Relaxed structures: Ni(001) on MgCO3(10−14) (calcite structure)

The metal film is strained to fit the substrate, and the learned potential PET-MAD placed it. DFT then relaxed the substrate's upper half and the film's two nearest planes, with the rest of the film rigid.

The strained film alone (24 Ni atoms), relaxed in r2SCAN+rVV10:
24
Lattice="-2.4803 3.9045 0 -6.1464 -3.9045 0 0 0 28.1748" pbc="T T F"
Ni -7.564 -0.527 17.229
Ni -5.563 0.876 17.236
Ni -3.321 1.856 17.236
Ni -5.737 -2.146 17.318
Ni -3.762 -0.711 17.315
Ni -1.524 0.266 17.301
Ni -2.218 -1.321 19.071
Ni -5.557 -0.624 19.102
Ni -1.43 1.928 19.091
Ni -4.299 -2.569 19.152
Ni -0.16 -0.007 19.164
Ni -3.468 0.629 19.193
Ni -5.93 -2.279 20.941
Ni -3.881 -0.978 20.941
Ni -7.17 -0.327 20.941
Ni -1.832 0.324 20.941
Ni -5.121 0.974 20.941
Ni -3.072 2.276 20.941
Ni -4.285 -2.605 22.674
Ni -2.236 -1.303 22.674
Ni -5.525 -0.653 22.674
Ni -0.188 -0.002 22.674
Ni -3.477 0.649 22.674
Ni -1.428 1.95 22.674

The substrate's slab alone (8 C, 8 Mg and 24 O atoms), relaxed in r2SCAN+rVV10:
40
Lattice="-2.4803 3.9045 0 -6.1464 -3.9045 0 0 0 28.1748" pbc="T T F"
O -5.081 0.361 5.5
O -1.242 1.107 5.5
O -3.32 -0.862 6.12
O -7.746 -0.684 6.12
C -7.056 -1.788 6.169
C -4.025 0.232 6.169
Mg -1.225 -0.736 6.333
Mg -6.741 1.158 6.333
O -6.007 -1.824 6.952
O -3.612 1.197 6.953
O -1.302 -0.053 8.246
O -6.155 0.797 8.247
Mg -6.103 -1.153 8.938
Mg -3.045 0.823 8.938
O -4.01 -1.031 8.958
C -0.252 -0.156 8.981
C -5.802 1.791 8.982
O -2.045 2.665 8.958
O -6.044 -3.079 9.723
O -4.763 1.694 9.723
O -6.184 -0.439 10.908
O -2.433 0.446 10.908
O -4.46 -1.613 11.691
Mg -2.369 -1.484 11.707
C -5.151 -0.531 11.659
Mg -7.904 0.439 11.707
C -2.077 1.42 11.659
O -2.763 2.505 11.691
O -4.805 0.464 12.395
O -1.03 1.31 12.395
O -2.47 -0.818 13.69
O -7.344 0.065 13.69
Mg -7.253 -1.909 14.308
Mg -4.218 0.103 14.308
O -5.158 -1.782 14.523
C -1.422 -0.855 14.474
C -6.932 1.029 14.474
O -3.212 1.945 14.523
O -1.09 0.154 15.144
O -5.878 0.901 15.144

The strained film alone (24 Ni atoms), relaxed in r2SCAN+rVV10:
24
Lattice="-2.4803 3.9045 0 -6.1464 -3.9045 0 0 0 28.1748" pbc="T T F"
Ni -5.617 -2.213 17.304
Ni -3.568 -0.912 17.304
Ni -6.857 -0.261 17.304
Ni -1.519 0.39 17.304
Ni -4.808 1.041 17.304
Ni -2.759 2.342 17.304
Ni -7.261 -1.888 19.051
Ni -5.213 -0.586 19.051
Ni -8.501 0.064 19.051
Ni -3.164 0.715 19.051
Ni -6.453 1.366 19.051
Ni -4.404 2.667 19.051
Ni -5.617 -2.214 20.875
Ni -3.569 -0.912 20.875
Ni -6.857 -0.262 20.875
Ni -1.52 0.389 20.875
Ni -4.809 1.04 20.875
Ni -2.76 2.341 20.875
Ni -7.262 -1.888 22.608
Ni -5.213 -0.587 22.608
Ni -8.502 0.064 22.608
Ni -3.164 0.715 22.608
Ni -6.453 1.365 22.608
Ni -4.404 2.667 22.608
